Relaxed structures from a DFT study of interstitial F at the Σ9 (221)[1-10] symmetric tilt grain boundary in CsCl-type NiAl

They can include metastable forms and reference structures, such as a clean host or a free molecule. Learned potentials proposed many of the starting structures, and made any amorphous part.

A periodic cell (Al84FNi84), relaxed in r2SCAN with the first 21 atoms held:
169
Lattice="6.075 6.075 0 -6.075 6.075 0 0 0 27.7289" pbc="T T T"
Al -4.05 4.291 0.31
Al 0 4.291 0.31
Al 4.05 4.291 0.31
Ni 0 2.107 1.282
Ni -4.05 6.519 1.345
Ni 0 6.519 1.345
Ni 4.05 6.519 1.345
Ni -2.025 8.182 1.282
Ni 2.025 8.182 1.282
Ni -2.025 4.365 26.165
Ni 2.025 4.366 26.165
Ni 0 10.44 26.165
Ni -4.05 5.968 26.339
Ni 0 5.968 26.339
Ni 4.05 5.968 26.339
Al -2.025 2.268 27.45
Al 2.025 2.268 27.45
Al 0 8.343 27.45
Al 0 0.327 27.491
Al -2.025 6.402 27.491
Al 2.025 6.402 27.491
Al -2.025 5.573 2.274
Al 2.025 5.579 2.274
Al 0.002 11.653 2.276
Al -2.024 2.731 2.741
Al 2.025 2.734 2.737
Ni -4.05 4.199 2.733
Ni -0.001 4.199 2.733
Ni 4.049 4.204 2.726
Al 0.001 8.81 2.738
Ni -2.024 7.655 3.643
Ni 0.005 1.581 3.654
Ni 2.023 7.656 3.652
Al -4.047 6.253 3.997
Al 0 6.255 3.995
Al 4.052 6.255 3.995
Ni -2.023 4.794 4.519
Ni 2.02 4.805 4.519
Ni 0.007 10.88 4.523
Al 0.002 3.51 5.03
Al -2.022 9.595 5.008
Al 2.029 9.586 5.03
Ni -2.022 2.151 5.429
Ni 2.029 2.16 5.419
Ni 0 8.237 5.422
Al 0.007 0.794 5.946
Al -2.022 6.868 5.925
Al 2.027 6.87 5.941
Ni -4.041 5.532 6.398
Ni 0.001 5.535 6.394
Ni 4.055 5.531 6.391
Al -2.02 4.168 6.894
Al 2.025 4.182 6.889
Al 0.009 10.257 6.901
Ni -2.022 8.909 7.336
Ni 0.003 2.82 7.392
Ni 2.033 8.894 7.393
Al -4.047 7.565 7.82
Al 0.006 7.567 7.817
Al 4.058 7.552 7.824
Ni -2.019 6.199 8.306
Ni 2.024 6.207 8.344
Ni 0.016 0.131 8.364
Al -4.036 4.854 8.774
Al -0.003 4.856 8.767
Al 4.06 4.853 8.768
Ni -2.019 3.516 9.281
Ni 2.02 3.562 9.263
Ni 0.025 9.622 9.289
Al -2.016 8.221 9.66
Al 0.01 2.117 9.774
Al 2.033 8.188 9.771
Ni -4.024 6.837 10.147
Ni -0.005 6.839 10.136
Ni 4.052 6.829 10.135
Al -2.017 5.532 10.812
Al 2.03 5.586 10.867
Al 0.014 11.654 10.883
Ni -4.03 4.102 11.079
Ni 0.003 4.126 11.075
Ni 4.054 4.09 11.092
Al -1.995 2.797 11.631
Al 2.021 2.804 11.569
Al 0.03 8.856 11.63
Ni -2.009 7.654 11.924
Ni 0.035 1.747 12.349
Ni 2.079 7.793 12.329
Ni -4.052 6.194 12.475
Ni 0.03 6.217 12.475
Ni 4.091 6.21 12.454
Al -1.856 9.997 13.501
Al 0.004 3.853 13.58
Al -2.01 5.737 13.575
Al 2.069 5.724 13.622
Al 2.05 9.934 13.561
Al 0.024 11.873 13.659
F -2.463 8.395 14.104
Al 0.288 7.887 14.197
Al 4.042 7.875 14.191
Al 1.79 1.818 14.255
Ni -2.023 4.003 15.16
Ni 4.041 5.607 15.233
Ni -4.047 5.674 15.205
Ni -0.049 5.715 15.163
Ni 0.032 10.067 15.152
Ni 1.881 4.073 15.267
Al -0.017 0.494 16.186
Al -2.043 6.572 16.166
Al 2.016 6.553 16.167
Ni 4.034 7.947 16.619
Ni -0.011 7.964 16.607
Al 2.025 9.422 16.614
Al -0.039 3.351 16.658
Ni -4.088 7.98 16.666
Al -2.034 9.443 16.712
Ni -2.049 4.496 17.548
Ni 0.003 10.573 17.535
Ni 2.023 4.498 17.6
Al -4.062 5.902 17.894
Al -0.016 5.903 17.879
Al 4.041 5.905 17.908
Ni -0.014 1.274 18.434
Ni 2.013 7.342 18.415
Ni -2.038 7.353 18.413
Al -2.039 2.561 18.92
Al -0.01 8.639 18.913
Al 2.014 2.562 18.956
Ni -0.015 3.926 19.325
Ni -2.031 9.998 19.337
Ni 2.015 9.991 19.319
Al -2.037 5.282 19.837
Al -0.008 11.352 19.837
Al 2.016 5.287 19.861
Ni -4.061 6.612 20.302
Ni -0.012 6.619 20.285
Ni 4.049 6.621 20.303
Al -0.008 1.901 20.803
Al -2.034 7.972 20.798
Al 2.016 7.973 20.793
Ni -2.033 3.251 21.278
Ni 2.015 3.253 21.301
Ni -0.01 9.324 21.273
Al -4.059 4.583 21.719
Al -0.01 4.591 21.722
Al 4.044 4.587 21.728
Ni -2.036 5.943 22.24
Ni -0.007 12.019 22.243
Ni 2.019 5.948 22.25
Al -4.057 7.292 22.674
Al -0.008 7.294 22.665
Al 4.045 7.296 22.672
Ni -0.004 2.538 23.184
Ni -2.032 8.608 23.185
Ni 2.019 8.609 23.179
Al -2.03 3.951 23.653
Al 2.021 3.954 23.661
Al -0.006 10.024 23.652
Ni -4.057 5.3 24.034
Ni -0.007 5.309 24.034
Ni 4.048 5.305 24.037
Al -0.002 0.495 24.753
Al -2.031 6.569 24.751
Al 2.022 6.572 24.754
Ni -4.055 8.039 24.972
Ni -0.005 8.036 24.968
Ni 4.048 8.039 24.97
Al -0.002 3.271 25.52
Al -2.026 9.343 25.52
Al 2.023 9.342 25.518

A slab (Al84FNi84), relaxed in r2SCAN with the first 21 atoms held:
169
Lattice="6.075 6.075 0 -6.075 6.075 0 0 0 39.63" pbc="T T F"
Ni -2.024 4.349 16.581
Ni 2.026 4.349 16.581
Ni 0.001 10.424 16.581
Ni -4.049 5.957 16.733
Ni 0.001 5.957 16.733
Ni 4.051 5.957 16.733
Al -2.024 2.251 17.849
Al 2.026 2.251 17.849
Al 0.001 8.326 17.849
Al 0.001 0.313 17.891
Al -2.024 6.388 17.891
Al 2.026 6.388 17.891
Al -4.049 4.27 18.435
Al 0.001 4.27 18.435
Al 4.051 4.27 18.435
Ni 0.001 2.087 19.417
Ni -2.024 8.162 19.417
Ni 2.026 8.162 19.417
Ni -4.049 6.499 19.472
Ni 0.001 6.499 19.472
Ni 4.051 6.499 19.472
F -2.016 6.29 4.742
Al -2.019 6.635 6.363
Al -0.002 0.627 6.509
Al 2.042 6.702 6.51
Ni 4.058 8.031 7.028
Ni -4.058 8.065 7.056
Ni 0.025 8.065 7.057
Al -0.008 3.324 7.228
Al -2.018 9.403 7.223
Al 2.048 9.399 7.228
Ni -2.017 4.575 7.907
Ni 2.03 4.584 7.858
Ni 0.01 10.659 7.858
Al -4.047 5.939 8.189
Al 0.011 5.939 8.189
Al 4.057 5.944 8.223
Ni -2.018 7.292 8.714
Ni 0.008 1.234 8.852
Ni 2.031 7.309 8.852
Al -2.019 2.573 9.297
Al 2.033 2.585 9.3
Al 0.004 8.66 9.301
Ni 0.006 3.945 9.702
Ni -2.019 10.01 9.686
Ni 2.031 10.02 9.702
Al -2.02 5.296 10.21
Al 2.035 5.28 10.212
Al 0 11.355 10.212
Ni -4.047 6.618 10.65
Ni 0.009 6.618 10.651
Ni 4.056 6.623 10.691
Al -2.02 7.974 11.145
Al 0.006 1.911 11.186
Al 2.029 7.986 11.186
Ni -2.02 3.269 11.646
Ni 2.033 3.259 11.648
Ni 0.001 9.334 11.648
Al -4.049 4.598 12.103
Al 0.008 4.598 12.103
Al 4.054 4.588 12.101
Ni -2.022 5.959 12.611
Ni 2.037 5.956 12.63
Ni -0.006 12.031 12.631
Al -4.046 7.306 13.039
Al 0.004 7.306 13.039
Al 4.053 7.314 13.055
Ni 0.004 2.544 13.569
Ni -2.022 8.613 13.559
Ni 2.026 8.619 13.569
Al -2.022 3.959 14.037
Al 2.029 3.953 14.039
Al 0.002 10.028 14.039
Ni -4.052 5.322 14.409
Ni 0.005 5.322 14.409
Ni 4.052 5.314 14.412
Al 0 0.494 15.148
Al -2.023 6.567 15.142
Al 2.029 6.569 15.148
Ni -4.048 8.032 15.357
Ni 0 8.032 15.357
Ni 4.051 8.039 15.361
Al 0.002 3.281 15.897
Al -2.023 9.351 15.896
Al 2.026 9.356 15.897
Al -2.024 5.569 20.412
Al 2.027 5.57 20.412
Al 0.001 11.645 20.412
Al -2.024 2.719 20.874
Al 2.026 2.719 20.874
Ni -4.05 4.188 20.867
Ni 0.001 4.188 20.867
Ni 4.051 4.188 20.867
Al 0.002 8.794 20.874
Ni 0.001 1.575 21.796
Ni -2.024 7.649 21.796
Ni 2.026 7.65 21.796
Al -4.048 6.246 22.136
Al 0.002 6.246 22.136
Al 4.052 6.247 22.136
Ni -2.023 4.796 22.662
Ni 2.027 4.796 22.662
Ni 0.002 10.871 22.662
Al 0.002 3.509 23.168
Al -2.023 9.583 23.168
Al 2.027 9.584 23.168
Ni -2.023 2.15 23.574
Ni 2.027 2.15 23.573
Ni 0.002 8.225 23.573
Al 0.002 0.788 24.09
Al -2.023 6.863 24.09
Al 2.027 6.863 24.09
Ni -4.048 5.529 24.539
Ni 0.002 5.529 24.539
Ni 4.052 5.529 24.538
Al -2.023 4.175 25.045
Al 2.027 4.175 25.044
Al 0.002 10.25 25.044
Ni 0.002 2.821 25.523
Ni -2.023 8.896 25.523
Ni 2.027 8.896 25.523
Al -4.048 7.557 25.977
Al 0.002 7.557 25.977
Al 4.052 7.557 25.977
Ni 0.003 0.124 26.499
Ni -2.022 6.199 26.5
Ni 2.028 6.199 26.499
Al -4.048 4.854 26.919
Al 0.002 4.854 26.919
Al 4.052 4.854 26.919
Ni -2.023 3.546 27.432
Ni 2.027 3.546 27.432
Ni 0.002 9.621 27.432
Al 0.002 2.12 27.89
Al -2.023 8.195 27.89
Al 2.027 8.195 27.89
Ni -4.048 6.826 28.305
Ni 0.002 6.826 28.305
Ni 4.052 6.825 28.304
Al -2.022 5.575 29.069
Al 2.028 5.575 29.068
Al 0.003 11.65 29.068
Ni -4.046 4.114 29.228
Ni 0.004 4.114 29.228
Ni 4.054 4.114 29.227
Al -2.021 2.795 29.747
Al 2.029 2.795 29.747
Al 0.004 8.87 29.747
Ni 0.004 1.707 30.373
Ni -2.021 7.782 30.373
Ni 2.028 7.782 30.373
Ni -4.045 6.183 30.623
Ni 0.005 6.183 30.623
Ni 4.055 6.183 30.623
Al 0.005 3.77 31.684
Al -2.02 9.845 31.684
Al 2.03 9.845 31.684
Al -2.02 5.975 31.944
Al 2.03 5.974 31.944
Al 0.005 12.049 31.944
Al -4.046 7.879 32.302
Al 0.004 7.879 32.302
Al 4.054 7.879 32.302
Ni -2.021 3.998 33.119
Ni 2.029 3.998 33.119
Ni -4.044 5.572 33.133
Ni 0.006 5.572 33.133
Ni 4.056 5.572 33.133
Ni 0.004 10.073 33.12

A slab (Al84FNi84), relaxed in r2SCAN with the first 21 atoms held:
169
Lattice="6.075 6.075 0 -6.075 6.075 0 0 0 39.63" pbc="T T F"
Ni -2.024 4.349 16.581
Ni 2.026 4.349 16.581
Ni 0.001 10.424 16.581
Ni -4.049 5.957 16.733
Ni 0.001 5.957 16.733
Ni 4.051 5.957 16.733
Al -2.024 2.251 17.849
Al 2.026 2.251 17.849
Al 0.001 8.326 17.849
Al 0.001 0.313 17.891
Al -2.024 6.388 17.891
Al 2.026 6.388 17.891
Al -4.049 4.27 18.435
Al 0.001 4.27 18.435
Al 4.051 4.27 18.435
Ni 0.001 2.087 19.417
Ni -2.024 8.162 19.417
Ni 2.026 8.162 19.417
Ni -4.049 6.499 19.472
Ni 0.001 6.499 19.472
Ni 4.051 6.499 19.472
Al 0.003 0.611 6.497
Al -2.022 6.686 6.497
Al 2.028 6.686 6.496
Ni -4.046 8.021 7.014
Ni 0.004 8.021 7.013
Ni 4.054 8.021 7.014
Al 0.003 3.305 7.236
Al -2.022 9.38 7.236
Al 2.028 9.38 7.236
Ni -2.022 4.578 7.86
Ni 2.028 4.578 7.86
Ni 0.003 10.653 7.86
Al -4.048 5.937 8.208
Al 0.002 5.937 8.208
Al 4.052 5.937 8.208
Ni 0.002 1.226 8.837
Ni -2.022 7.3 8.837
Ni 2.027 7.3 8.837
Al -2.024 2.575 9.283
Al 2.026 2.575 9.283
Al 0.001 8.65 9.283
Ni 0.002 3.941 9.694
Ni -2.023 10.016 9.694
Ni 2.027 10.016 9.694
Al -2.024 5.278 10.21
Al 2.026 5.278 10.21
Al 0.001 11.352 10.21
Ni -4.048 6.619 10.672
Ni 0.002 6.619 10.672
Ni 4.052 6.619 10.672
Al 0.001 1.907 11.177
Al -2.024 7.982 11.177
Al 2.026 7.982 11.177
Ni -2.024 3.258 11.645
Ni 2.026 3.258 11.645
Ni 0.001 9.333 11.645
Al -4.049 4.591 12.102
Al 0.001 4.591 12.102
Al 4.051 4.591 12.102
Ni -2.025 5.954 12.623
Ni 2.025 5.954 12.623
Ni 0 12.029 12.623
Al -4.049 7.307 13.047
Al 0.001 7.307 13.047
Al 4.051 7.307 13.047
Ni 0 2.54 13.568
Ni -2.025 8.615 13.568
Ni 2.025 8.615 13.568
Al -2.024 3.953 14.038
Al 2.026 3.953 14.038
Al 0.001 10.028 14.038
Ni -4.051 5.316 14.409
Ni -0.001 5.316 14.409
Ni 4.049 5.316 14.409
Al 0 0.492 15.147
Al -2.025 6.566 15.147
Al 2.025 6.566 15.147
Ni -4.051 8.033 15.359
Ni 0 8.033 15.359
Ni 4.049 8.033 15.359
Al 0.001 3.279 15.898
Al -2.024 9.354 15.898
Al 2.026 9.354 15.898
Al -2.024 5.57 20.412
Al 2.026 5.571 20.412
Al 0.001 11.645 20.412
Al -2.023 2.72 20.873
Al 2.025 2.719 20.873
Ni -4.051 4.188 20.867
Ni 0.001 4.188 20.867
Ni 4.048 4.188 20.867
Al -0.001 8.795 20.873
Ni 0.001 1.574 21.798
Ni -2.026 7.649 21.798
Ni 2.025 7.654 21.795
Al -4.049 6.245 22.139
Al 0.001 6.248 22.134
Al 4.05 6.248 22.134
Ni -2.022 4.798 22.663
Ni 2.025 4.796 22.659
Ni -0.002 10.872 22.663
Al 0.001 3.509 23.168
Al -2.025 9.584 23.168
Al 2.026 9.589 23.17
Ni 2.025 2.148 23.576
Ni -2.025 2.154 23.572
Ni 0 8.229 23.571
Al 0 0.788 24.092
Al -2.025 6.863 24.092
Al 2.025 6.868 24.085
Ni -4.05 5.533 24.548
Ni 0.002 5.531 24.536
Ni 4.047 5.531 24.535
Al -2.025 4.178 25.047
Al 2.025 4.174 25.038
Al -0.001 10.253 25.047
Ni 0.002 2.818 25.524
Ni -2.028 8.893 25.524
Ni 2.025 8.902 25.525
Al -4.051 7.557 25.987
Al -0.002 7.561 25.971
Al 4.05 7.561 25.972
Ni 0.001 0.127 26.508
Ni -2.027 6.202 26.508
Ni 2.025 6.198 26.485
Al -4.051 4.857 26.931
Al -0.001 4.851 26.908
Al 4.049 4.851 26.908
Ni -2.024 3.545 27.435
Ni 2.024 3.548 27.423
Ni -0.003 9.62 27.435
Al -0.002 2.119 27.908
Al -2.027 8.194 27.908
Al 2.023 8.197 27.89
Ni -4.052 6.835 28.326
Ni 0.005 6.819 28.279
Ni 4.041 6.819 28.279
Al -2.028 5.589 29.072
Al 2.024 5.584 29.068
Al 0.001 11.663 29.072
Ni -4.05 4.111 29.24
Ni -0.005 4.131 29.216
Ni 4.056 4.132 29.216
Al -2.013 2.776 29.744
Al 2.024 2.829 29.736
Al -0.014 8.851 29.744
Ni 2.024 7.782 30.365
Ni 0.037 1.742 30.458
Ni -2.064 7.817 30.458
Ni -0.008 6.217 30.606
Ni 4.057 6.217 30.606
Ni -4.05 6.169 30.654
Al 0.004 3.841 31.647
Al -2.03 9.917 31.646
Al 2.024 9.783 31.694
Al -2.025 5.921 31.917
Al -0.001 11.997 31.917
Al 2.025 6.006 31.965
Al -4.052 7.866 32.267
Al -0.067 7.883 32.313
Al 4.114 7.883 32.313
Ni -1.994 3.984 33.141
Ni -4.05 5.45 33.119
Ni -0.017 5.6 33.127
Ni 4.066 5.599 33.128
Ni -0.033 10.059 33.14
Ni 2.023 4.07 33.183
F 2.029 2.162 33.978

A slab (Al84FNi84), relaxed in r2SCAN with the first 21 atoms held:
169
Lattice="6.075 6.075 0 -6.075 6.075 0 0 0 39.63" pbc="T T F"
Ni -2.024 4.349 16.581
Ni 2.026 4.349 16.581
Ni 0.001 10.424 16.581
Ni -4.049 5.957 16.733
Ni 0.001 5.957 16.733
Ni 4.051 5.957 16.733
Al -2.024 2.251 17.849
Al 2.026 2.251 17.849
Al 0.001 8.326 17.849
Al 0.001 0.313 17.891
Al -2.024 6.388 17.891
Al 2.026 6.388 17.891
Al -4.049 4.27 18.435
Al 0.001 4.27 18.435
Al 4.051 4.27 18.435
Ni 0.001 2.087 19.417
Ni -2.024 8.162 19.417
Ni 2.026 8.162 19.417
Ni -4.049 6.499 19.472
Ni 0.001 6.499 19.472
Ni 4.051 6.499 19.472
Al 0.003 0.61 6.496
Al -2.022 6.685 6.496
Al 2.028 6.685 6.496
Ni -4.047 8.02 7.014
Ni 0.003 8.02 7.014
Ni 4.053 8.02 7.014
Al 0.002 3.304 7.236
Al -2.023 9.379 7.236
Al 2.027 9.379 7.236
Ni -2.022 4.577 7.86
Ni 2.028 4.577 7.86
Ni 0.003 10.652 7.86
Al -4.048 5.935 8.208
Al 0.002 5.935 8.208
Al 4.052 5.935 8.208
Ni 0.002 1.224 8.837
Ni -2.023 7.299 8.837
Ni 2.027 7.299 8.837
Al -2.024 2.574 9.283
Al 2.026 2.574 9.283
Al 0.001 8.649 9.283
Ni 0.002 3.94 9.694
Ni -2.023 10.015 9.694
Ni 2.026 10.015 9.694
Al -2.024 5.277 10.21
Al 2.026 5.277 10.21
Al 0.001 11.351 10.21
Ni -4.049 6.618 10.672
Ni 0.001 6.618 10.672
Ni 4.051 6.618 10.672
Al 0.001 1.907 11.177
Al -2.024 7.981 11.177
Al 2.026 7.981 11.177
Ni -2.024 3.257 11.645
Ni 2.025 3.257 11.645
Ni 0 9.332 11.645
Al -4.049 4.59 12.102
Al 0.001 4.59 12.102
Al 4.05 4.59 12.102
Ni -2.025 5.953 12.623
Ni 2.025 5.954 12.623
Ni 0 12.028 12.623
Al -4.05 7.306 13.047
Al 0 7.306 13.047
Al 4.05 7.306 13.047
Ni 0 2.539 13.568
Ni -2.025 8.614 13.568
Ni 2.025 8.614 13.568
Al -2.025 3.953 14.038
Al 2.025 3.953 14.038
Al 0 10.027 14.038
Ni -4.051 5.316 14.409
Ni -0.001 5.316 14.409
Ni 4.049 5.316 14.409
Al 0 0.491 15.147
Al -2.025 6.566 15.147
Al 2.025 6.566 15.147
Ni -4.051 8.033 15.359
Ni -0.001 8.033 15.359
Ni 4.049 8.033 15.359
Al 0.001 3.279 15.898
Al -2.024 9.354 15.898
Al 2.026 9.354 15.898
Al -2.024 5.571 20.412
Al 2.026 5.571 20.412
Al 0.001 11.647 20.412
Al -2.025 2.721 20.872
Al 2.025 2.721 20.872
Ni -4.051 4.189 20.867
Ni -0.001 4.19 20.868
Ni 4.049 4.19 20.868
Al 0 8.796 20.873
Ni -0.001 1.578 21.797
Ni -2.026 7.653 21.797
Ni 2.025 7.652 21.795
Al -4.05 6.249 22.136
Al 0 6.25 22.135
Al 4.05 6.25 22.135
Ni -2.025 4.799 22.663
Ni 2.025 4.8 22.663
Ni -0.001 10.874 22.663
Al 0 3.512 23.169
Al -2.025 9.587 23.168
Al 2.025 9.587 23.168
Ni -2.026 2.155 23.572
Ni 2.024 2.153 23.573
Ni -0.001 8.23 23.572
Al -0.001 0.792 24.09
Al -2.026 6.867 24.09
Al 2.024 6.868 24.088
Ni -4.051 5.532 24.538
Ni -0.001 5.533 24.539
Ni 4.049 5.533 24.539
Al -2.026 4.18 25.046
Al 2.023 4.179 25.042
Al -0.002 10.254 25.046
Ni 0 2.824 25.524
Ni -2.028 8.9 25.524
Ni 2.023 8.902 25.522
Al -4.052 7.559 25.977
Al -0.002 7.563 25.974
Al 4.048 7.563 25.974
Ni -0.003 0.13 26.499
Ni -2.026 6.205 26.5
Ni 2.023 6.205 26.493
Al -4.053 4.854 26.924
Al -0.001 4.858 26.919
Al 4.045 4.859 26.919
Ni -2.023 3.546 27.435
Ni 2.022 3.547 27.421
Ni -0.008 9.621 27.435
Al -0.005 2.12 27.901
Al -2.027 8.195 27.901
Al 2.021 8.211 27.886
Ni -4.053 6.825 28.304
Ni 0.01 6.836 28.296
Ni 4.034 6.837 28.297
Al -2.025 5.586 29.04
Al -0.007 11.66 29.039
Al 2.022 5.577 29.075
Ni -4.052 4.129 29.248
Ni 0 4.116 29.226
Ni 4.046 4.116 29.225
Al 2.022 2.794 29.722
Al -2.017 2.801 29.76
Al -0.014 8.876 29.759
Ni 2.021 7.794 30.338
Ni 0.015 1.716 30.435
Ni -2.046 7.791 30.436
Ni -4.052 6.22 30.645
Ni 0.004 6.194 30.609
Ni 4.041 6.194 30.608
Al 0.034 3.804 31.667
Al 2.022 9.772 31.723
Al -2.065 9.88 31.666
Al -2.036 5.847 31.843
Al 0.005 11.921 31.841
Al 2.022 6.09 31.985
Al -4.053 7.94 32.304
Al -0.117 7.862 32.307
Al 4.159 7.862 32.308
Ni -1.986 3.961 33.122
Ni 2.021 4.122 33.106
Ni -0.029 5.588 33.126
Ni 4.074 5.588 33.126
Ni -0.045 10.036 33.122
Ni -4.053 5.463 33.157
F -4.052 7.381 33.968
